Relaxed structures: amorphous Zn75Sn20Mg5 oxide

A learned potential made each cell by melting and quenching, and DFT then relaxed it at 0 K.

A cell of the glass, with its volume free (Mg2O54Sn9Zn34), relaxed in r2SCAN+rVV10:
99
Lattice="10.5522 0 0 0 10.5522 0 0 0 10.5522" pbc="T T T"
O 3.422 9.956 0.017
O 5.556 1.839 0.089
Zn 2.109 3.34 0.107
Zn 4.883 3.632 0.172
Sn 9.506 7.912 0.211
O 7.915 6.776 0.505
O 2.918 7.01 0.53
O 5.509 8.181 0.516
Zn 10.181 1.724 0.615
O 0.302 3.511 0.708
O 8.349 1.581 0.96
O 0.949 0.501 1.301
Mg 3.757 8.682 1.437
Zn 7.961 10.286 1.363
Zn 7.963 3.554 1.521
O 3.449 3.642 1.554
Zn 6.408 6.939 1.714
Zn 3.059 5.604 1.833
Zn 5.455 1.222 1.975
O 9.401 8.947 1.987
Zn 0.238 4.371 2.471
O 6.507 2.87 2.634
O 8.925 4.81 2.61
O 4.841 5.925 2.582
O 1.329 5.957 2.658
O 6.779 0.043 2.842
O 3.812 0.652 2.793
O 2.023 8.743 2.795
Zn 2.761 2.205 2.931
Sn 0.373 10.05 2.941
Zn 5.13 4.104 3.156
O 4.639 8.615 3.419
O 7.233 6.943 3.53
O 1.22 3.127 3.625
O 9.437 0.677 3.801
Zn 7.636 1.646 3.777
Zn 8.547 8.264 3.814
Sn 1.346 7.213 4.148
Sn 3.212 9.833 4.215
Zn 5.266 6.859 4.296
O 1.522 0.394 4.411
Sn 8.098 5.219 4.366
O 10.38 8.522 4.389
Zn 6.057 9.596 4.356
O 4.023 3.158 4.516
Zn 0.085 2.056 4.72
O 6.185 4.826 4.815
O 8.945 3.489 5.005
Zn 2.294 3.863 5.152
O 7.605 9.181 5.385
O 1.619 5.646 5.466
O 2.363 8.326 5.505
O 6.836 1.843 5.637
Zn 9.176 10.342 5.659
O 9.035 6.319 5.751
O 4.421 10.329 5.769
Sn 5.375 3.351 6.057
O 4.957 7.268 6.131
O 9.876 1.468 6.438
O 2.039 2.66 6.689
Zn 3.084 6.456 6.652
Zn 3.099 0.995 6.845
Zn 10.527 5.519 6.786
Zn 8.243 7.832 6.811
Sn 8.404 2.863 6.866
O 4.182 4.764 6.962
Mg 0.985 8.814 7.002
Zn 6.157 0.634 7.093
Zn 4.294 8.832 7.247
O 9.612 9.218 7.227
O 6.884 4.113 7.308
Zn 5.831 5.94 7.307
O 4.691 2.045 7.488
O 0.907 6.96 7.641
Zn 0.592 2.206 7.836
O 9.954 3.918 7.831
O 2.162 10.156 7.842
Zn 3.172 3.545 8.148
O 7.784 1.374 8.181
O 7.13 7.097 8.257
O 3.45 7.397 8.409
O 5.529 9.902 8.378
Zn 9.117 10.488 8.593
O 0.03 1.053 9.296
O 2.15 4.771 9.291
Zn 4.485 0.657 9.531
O 2.707 1.88 9.507
Sn 1.715 6.79 9.466
Zn 6.563 8.646 9.483
Zn 7.304 5.596 9.6
Zn 9.947 4.439 9.774
Zn 7.334 2.122 9.876
O 5.408 5.175 9.862
Sn 1.701 10.532 9.859
Zn 4.55 6.863 9.952
O 0.698 8.701 9.967
O 8.295 9.447 10.081
O 8.079 3.929 10.16
O 10.479 6.233 10.281

A cell of the glass, with its volume free (Mg2O54Sn9Zn34), relaxed in r2SCAN+rVV10:
99
Lattice="10.6015 0 0 0 10.6015 0 0 0 10.6015" pbc="T T T"
O 0.744 1.459 0.323
Zn 6.642 1.906 0.253
Zn 5.926 9.586 0.308
Sn 6.289 5.078 0.375
O 1.863 6.295 0.385
O 8.045 9.285 0.502
Zn 3.635 1.188 0.754
O 10.431 4.36 0.884
O 8.452 1.536 1.006
O 2.908 3.182 1.021
Mg 0.976 10.2 1.027
O 5.501 0.669 1.152
O 4.439 5.421 1.21
Zn 7.382 7.617 1.208
O 6.316 3.376 1.476
Zn 3.529 8.417 1.557
O 2.821 10.255 1.635
Zn 0.432 6.081 1.691
O 5.472 8.312 1.724
Sn 0.964 3.026 1.762
O 7.316 5.897 1.983
Sn 8.436 10.457 2.141
Zn 4.365 3.601 2.404
O 10.121 7.41 2.571
O 10.361 10.403 2.641
Zn 7.962 3.043 2.662
O 1.715 1.73 3.019
O 2.471 7.719 3.04
Zn 5.666 0.868 3.094
O 1.407 4.755 3.109
O 7.535 1.185 3.445
O 9.921 2.963 3.396
O 7.857 9.067 3.437
Zn 3.104 0.237 3.542
Zn 6.165 5.53 3.524
Zn 2.997 6.008 3.483
Zn 5.939 8.496 3.624
O 4.292 2.074 3.653
Zn 0.791 8.498 3.687
Zn 8.745 7.15 3.832
O 4.407 4.894 4.004
O 4.836 9.979 4.125
Sn 0.269 1.124 4.218
O 6.931 3.783 4.25
Sn 0.315 4.321 4.742
O 6.908 6.986 4.661
O 1.563 10.215 4.725
Zn 4.939 3.238 5.128
O 10.048 8.256 5.223
Zn 7.614 1.887 5.306
O 9.442 5.628 5.251
Zn 8.595 9.558 5.294
O 9.403 0.687 5.478
O 1 2.624 5.564
Zn 7.771 4.768 5.623
Zn 5.258 0.083 5.878
O 1.293 5.62 5.996
O 5.908 1.915 6.315
O 6.975 9.768 6.345
Zn 6.709 7.85 6.433
O 8.725 3.038 6.468
Zn 2.598 1.945 6.573
Sn 10.436 6.995 6.737
Zn 1.789 9.912 6.66
O 3.591 0.182 6.834
O 3.789 3.598 6.862
Zn 10.03 1.499 7.222
O 5.238 7.104 7.259
Zn 2.254 4.838 7.441
O 6.96 4.953 7.356
O 1.264 8.277 7.476
Zn 4.957 5.26 7.609
O 1.225 0.969 7.681
O 8.688 7.724 7.727
Zn 7.154 0.005 8.14
Zn 4.883 2.448 8.226
Sn 7.928 3.406 8.273
O 9.028 0.181 8.578
O 0.168 6.176 8.6
O 3.161 6.154 8.693
Zn 7.69 6.394 8.662
Zn 3.865 10.258 8.718
O 6.732 1.943 8.932
O 9.782 2.86 8.858
Zn 4.878 7.739 9.016
O 5.728 9.665 9.022
O 1.84 3.851 9.108
Mg 1.727 1.924 9.285
Zn 9.352 9.003 9.284
O 3.634 1.449 9.417
O 5.01 4.243 9.428
Sn 1.659 7.544 9.367
Zn 10.534 4.531 9.585
O 7.989 4.726 9.816
O 3.314 8.67 9.841
O 6.413 6.912 10.037
Zn 9.57 1.335 10.071
Sn 3.178 4.834 10.327
O 0.398 8.861 10.266

A cell of the glass, with its volume free (Mg3O55Sn9Zn34), relaxed in r2SCAN+rVV10:
101
Lattice="10.7693 0 0 0 10.7693 0 0 0 10.7693" pbc="T T T"
Zn 8.353 1.906 0.125
O 5.308 6.135 0.332
O 10.181 2.395 0.557
O 1.845 6.822 0.625
O 1.152 9.613 0.58
O 6.983 8.367 0.837
O 4.001 0.82 1.011
O 8.203 5.114 0.955
Zn 8.473 7.006 1.033
Sn 2.721 2.44 1.14
O 4.228 3.828 1.096
Mg 10.703 0.575 1.206
Zn 8.41 9.726 1.205
O 6.954 2.693 1.272
Sn 6.185 4.534 1.297
Zn 5.877 1.165 1.446
Sn 10.266 4.26 1.45
Zn 0.289 7.688 1.456
O 1.531 3.928 1.674
Zn 5.321 8.921 1.836
Zn 2.584 10.328 1.959
O 1.559 1.14 2.156
Zn 2.166 5.683 2.208
O 9.383 8.307 2.211
O 9.103 0.397 2.378
O 0.078 5.901 2.491
O 6.024 10.521 2.786
O 3.662 9.102 2.96
O 9.362 3.629 3.167
O 6.323 4.919 3.175
Zn 9.545 1.811 3.692
O 3.323 5.939 3.688
Zn 7.703 10.693 3.718
Zn 7.433 3.631 4.136
Zn 9.358 8.174 4.114
Zn 4.648 10.433 4.221
Zn 10.462 4.796 4.343
Zn 3.599 7.708 4.364
O 7.613 1.756 4.466
Zn 5.402 5.746 4.657
O 5.56 7.702 4.841
O 1.217 3.591 4.879
O 9.652 6.474 4.934
O 3.097 0.527 5.094
O 10.568 1.123 5.129
Zn 2.679 4.771 5.138
O 8.426 9.61 5.134
O 0.277 8.928 5.217
Zn 1.982 9.782 5.34
O 6.653 4.597 5.702
Zn 8.211 5.647 5.981
O 5.673 10.336 5.985
Sn 1.396 1.957 6.071
Zn 7.032 1.112 6.151
O 9.337 4.067 6.162
Zn 0.182 7.261 6.209
O 3.077 8.341 6.178
O 4.151 5.382 6.318
Sn 9.944 10.343 6.306
O 1.553 5.933 6.378
Sn 6.093 8.468 6.609
O 7.762 7.375 6.729
Mg 4.272 0.977 6.777
O 3.11 2.621 6.805
O 1.102 0.093 7.049
Zn 5.413 4.047 7.067
Zn 0.199 4.677 7.088
O 5.827 2.105 7.211
O 8.592 0.756 7.348
Zn 9.055 2.678 7.432
Sn 3.103 6.708 7.479
O 0.351 2.822 7.731
O 10.278 6.361 7.935
O 9.939 9.195 8.001
Zn 2.335 9.706 8.011
O 4.95 7.488 8.099
O 3.825 10.741 8.344
Sn 8.793 7.605 8.463
Zn 3.094 3.319 8.559
O 7.057 8.978 8.651
O 1.977 7.987 8.779
O 4.964 3.926 9.031
O 2.542 5.346 8.951
Zn 7.875 10.723 9.012
Zn 6.194 2.443 9.112
O 8.136 3.005 9.166
O 7.491 6.38 9.374
Mg 0.789 6.36 9.631
Zn 0.393 2.943 9.671
Zn 8.542 4.782 9.735
Zn 10.67 9.454 9.825
Sn 5.963 7.662 9.906
Zn 4.581 0.048 10.01
O 2.215 2.39 9.993
O 6.452 0.778 10.158
O 10.487 4.776 10.22
Zn 3.865 5.07 10.323
O 9.851 7.663 10.307
O 9.244 10.715 10.469
Zn 2.668 8.362 10.632
O 4.511 8.891 10.734

A cell of the glass, with its volume free (Mg2O54Sn9Zn34), relaxed in r2SCAN+rVV10:
99
Lattice="10.6035 0 0 0 10.6035 0 0 0 10.6035" pbc="T T T"
O 9.521 0.485 0.135
O 6.231 4.478 0.094
O 10.514 5.858 0.127
Zn 7.742 10.357 0.08
O 5.631 9.491 0.175
O 6.445 1.318 0.432
O 8.858 3.251 0.36
Zn 2.213 9.397 0.378
O 8.127 8.394 0.611
O 0.402 8.676 0.62
O 5.678 7.002 0.82
Sn 2.275 1.896 1.354
Zn 0.937 7.011 1.352
O 4.01 2.894 1.508
O 3.32 8.255 1.505
Sn 6.195 5.395 1.941
Zn 10.127 10.435 1.899
O 1.451 0.218 1.998
Zn 5.026 9.05 2.016
Zn 5.646 1.873 2.203
Zn 8.57 3.038 2.264
O 1.867 5.818 2.47
O 6.68 3.569 2.637
Zn 7.876 8.193 2.57
O 1.549 3.023 2.808
Zn 3.196 4.268 2.946
O 7.674 6.3 2.991
O 4.245 0.239 3.092
O 9.536 1.456 3.114
O 4.597 5.827 3.142
Zn 3.168 7.172 3.093
O 9.24 9.363 3.228
O 6.228 8.895 3.509
O 9.513 4.127 3.646
Zn 2.421 10.328 3.612
Zn 0.549 5.373 3.743
O 6.766 1.256 3.788
O 1.902 8.492 3.993
Sn 0.188 2.528 4.243
Zn 10.544 8.485 4.383
Mg 8.553 0.225 4.496
O 4.091 3.607 4.506
Zn 6.044 2.997 4.55
O 10.09 6.67 4.648
Sn 5.467 0.033 4.748
Sn 8.418 5.561 4.817
O 1.672 1.06 4.987
O 1.181 4.097 5.143
O 6.697 4.661 5.294
Zn 4.774 5.284 5.31
Zn 6.329 8.137 5.369
Zn 2.85 8.119 5.634
Zn 3.094 2.49 5.67
O 4.619 9.046 5.748
O 7.175 10.111 5.823
O 4.963 1.638 5.925
O 9.862 9.633 5.874
O 9.854 1.77 5.965
O 3.504 6.432 6.143
O 7.644 7.076 6.204
O 9.24 4.627 6.44
Sn 0.665 0.242 6.598
O 1.971 9.308 6.922
Sn 0.586 4.313 7.044
Zn 8.756 8.485 7.142
Zn 8.672 2.906 7.172
O 2.058 2.884 7.272
Zn 5.385 2.736 7.501
O 5.201 4.634 7.506
Zn 6.901 0.179 7.604
Zn 6.669 5.891 7.591
Zn 4.151 8.863 7.832
Zn 3.631 5.715 7.976
O 1.455 5.77 8.06
O 5.036 10.534 8.138
O 7.237 2.123 8.173
Zn 1.412 7.769 8.156
O 5.352 7.33 8.431
O 0.608 0.768 8.534
O 10.196 8.29 8.475
O 10.055 3.592 8.591
O 7.678 9.38 8.751
Zn 2.332 1.921 8.889
O 7.948 6.338 9.147
O 4.332 2.379 9.163
O 2.878 8.32 9.323
Zn 10.419 9.874 9.542
Sn 6.681 7.852 9.844
Mg 10.19 2.17 9.941
Zn 9.016 4.861 9.872
Sn 4.891 0.577 9.956
Zn 1.395 4.866 10.001
O 3.269 5.36 9.976
Zn 7.163 2.891 10.077
Zn 9.566 7.485 10.151
O 1.405 2.869 10.432
Zn 4.439 3.915 10.359
O 2.968 0.545 10.495
Zn 3.861 7.11 10.55

A cell of the glass, with its volume free (Mg2O54Sn9Zn34), relaxed in r2SCAN+rVV10:
99
Lattice="10.645 0 0 0 10.645 0 0 0 10.645" pbc="T T T"
O 0.27 8.039 0.085
O 1.464 0.007 0.185
O 3.149 7.458 0.321
O 3.316 4.405 0.403
Sn 7.302 5.52 0.45
Sn 5.077 8.008 0.555
O 0.566 5.28 0.75
O 0.583 2.562 0.988
O 8.069 3.732 1.167
Zn 9.038 0.228 1.301
O 3.474 1.299 1.258
Zn 1.767 8.619 1.281
O 5.935 1.912 1.449
Zn 9.95 3.994 1.384
Zn 2.297 5.888 1.449
O 5.579 6.217 1.442
Zn 4.112 3.115 1.653
Zn 9.82 7.723 1.702
O 8.569 6.267 1.868
Sn 1.636 1.101 2.009
Zn 5.006 0.367 2.121
O 8.67 9.172 2.246
O 5.22 9.024 2.3
O 10.626 0.264 2.664
O 8.18 1.229 2.763
Sn 7.139 2.893 2.816
O 2.431 9.801 2.779
O 5.368 3.99 2.89
O 0.761 7.536 2.925
Zn 7.032 8.599 2.888
O 3.207 6.389 3.089
Sn 5.06 5.859 3.442
O 2.263 2.409 3.506
Zn 0.679 9.321 3.627
Zn 8.408 5.986 3.848
Zn 3.917 9.196 3.914
Zn 8.922 10.583 3.919
O 8.411 4.064 3.995
O 6.626 6.996 3.978
O 4.724 0.363 4.152
Zn 1.918 6.949 4.514
O 7.229 9.646 4.63
O 6.42 2.369 4.725
Zn 1.194 3.455 4.685
Zn 3.439 1.643 4.875
O 10.233 9.855 5.13
O 1.806 5.106 5.4
O 4.942 5.394 5.412
Sn 6.315 0.528 5.503
O 3.706 8.114 5.489
Zn 8.661 3.008 5.646
O 8.823 7.042 5.607
O 10.624 2.416 5.731
Zn 7.085 8.075 5.701
Zn 5.79 3.716 5.969
Zn 0.58 0.635 6.113
O 1.038 7.707 6.219
O 2.476 0.603 6.291
O 8.1 1.203 6.348
O 3.985 2.936 6.346
Zn 3.346 4.763 6.494
Zn 4.842 6.99 6.622
Sn 9.927 8.558 6.65
O 9.952 4.793 6.804
Zn 3.179 9.491 6.843
O 5.229 10.196 6.854
O 7.37 4.046 7.04
Zn 0.873 5.923 6.968
O 6.677 7.028 7.32
Sn 8.347 5.797 7.365
O 8.029 9.425 7.461
Zn 0.119 3.238 7.559
Zn 3.042 1.912 7.735
O 10.532 10.275 7.735
O 3.894 5.977 8.035
Sn 8.661 0.575 8.238
O 9.465 7.357 8.26
Zn 5.548 0.039 8.641
O 9.449 2.396 8.724
O 1.517 2.664 8.743
O 2.546 9.183 8.66
O 1.323 5.762 8.834
Zn 7.565 8.195 8.798
Zn 7.731 3.357 8.932
O 6.96 1.366 9.002
Zn 2.547 7.282 8.979
O 4.209 1.458 9.157
O 8.587 5.274 9.466
Zn 0.506 9.52 9.496
Zn 4.401 4.968 9.559
Mg 10.393 6.346 9.846
O 6.116 4.196 9.927
Zn 0.219 1.571 9.994
Mg 3.262 0.037 10.11
O 9.411 0.051 10.095
Zn 1.605 4.074 10.109
Zn 5.638 2.222 10.238
O 6.798 7.413 10.276
O 5.018 9.734 10.257

A cell of the glass, with its volume free (Mg3O55Sn9Zn34), relaxed in r2SCAN+rVV10:
101
Lattice="10.669 0 0 0 10.669 0 0 0 10.669" pbc="T T T"
O 8.343 4.976 0.098
O 6.423 9.891 0.128
Zn 7.204 8.098 0.332
Zn 10.284 8.985 0.332
O 10.474 2.719 0.546
O 3.485 8.624 0.507
O 4.333 0.61 0.828
O 6.997 1.928 0.756
O 0.946 5.816 0.789
Zn 4.392 6.997 1.023
Zn 8.92 1.739 1.179
O 3.96 3.943 1.189
O 1.66 0.766 1.427
Mg 5.843 3.425 1.517
Zn 3.229 2.076 1.556
Zn 7.883 5.89 1.702
Zn 2.317 9.615 1.673
O 8.512 7.668 1.813
Sn 6.083 0.361 1.86
Zn 2.43 4.992 1.904
O 0.494 8.74 2.056
Zn 10.603 6.855 2.182
O 8.114 0.426 2.643
O 6.466 4.938 2.558
Zn 0.63 1.728 2.683
O 3.745 6.327 2.661
O 5.152 1.936 2.872
O 1.823 3.408 2.971
Zn 8.106 9.126 2.98
O 6.091 9.296 2.982
O 9.639 2.713 3.085
O 9.543 5.563 3.316
O 2.606 9.578 3.637
Zn 0.092 4.151 3.851
Zn 7.835 4.601 3.94
Zn 3.076 7.623 3.895
Zn 5.279 5.782 3.953
O 0.025 0.428 4.15
O 1.176 7.171 4.223
Sn 0.621 9.165 4.203
Sn 8.819 1.423 4.383
O 9.319 8.647 4.469
Zn 5.422 2.625 4.624
O 7.385 2.939 4.643
Zn 2.694 3.515 4.71
Zn 5.561 8.907 4.753
Zn 9.076 6.734 4.866
O 4.399 4.349 5.029
O 7.177 6.176 4.986
Zn 2.799 0.168 5.183
O 4.462 7.325 5.307
O 7.625 0.271 5.501
O 1.033 4.33 5.563
O 4.51 10.182 5.84
O 2.518 1.906 5.873
Zn 1.157 6.259 5.998
O 9.513 2.272 6.123
Mg 8.538 9.347 6.079
O 1.682 9.37 6.121
O 5.671 2.079 6.493
Zn 7.513 2.953 6.602
O 10.022 6.688 6.562
O 6.724 8.824 6.575
Zn 0.788 2.747 6.716
Zn 3.945 5.242 6.75
Mg 6.607 6.881 6.7
Zn 3.38 8.412 6.699
Sn 6.081 0.109 6.957
Zn 3.839 2.07 7.326
O 2.484 6.627 7.413
O 9.762 9.729 7.48
Zn 9.404 1.005 7.636
Zn 9.436 5.161 7.617
O 3.296 3.811 7.914
O 5.482 5.775 7.865
Zn 1.005 9.711 7.942
O 8.056 3.879 8.117
O 7.966 6.575 8.141
O 7.524 0.813 8.323
O 0.374 1.737 8.287
Zn 9.46 7.865 8.281
O 4.35 8.823 8.38
O 4.861 0.841 8.611
O 0.279 4.97 8.85
Zn 4.706 7.119 9.016
Sn 7.01 5.214 9.272
Sn 1.527 6.418 9.329
O 0.609 8.132 9.301
O 2.082 10.512 9.364
Zn 6.379 1.874 9.553
Sn 3.731 3.958 9.833
Zn 8.143 10.328 9.764
O 5.737 3.71 9.881
O 8.724 8.522 9.937
Sn 4.016 10.118 9.888
O 3.353 5.963 10.022
Sn 0.898 1.355 10.182
O 2.543 2.486 10.258
O 5.973 6.666 10.538
O 9.851 0.239 10.626
Zn 10.221 4.483 10.628
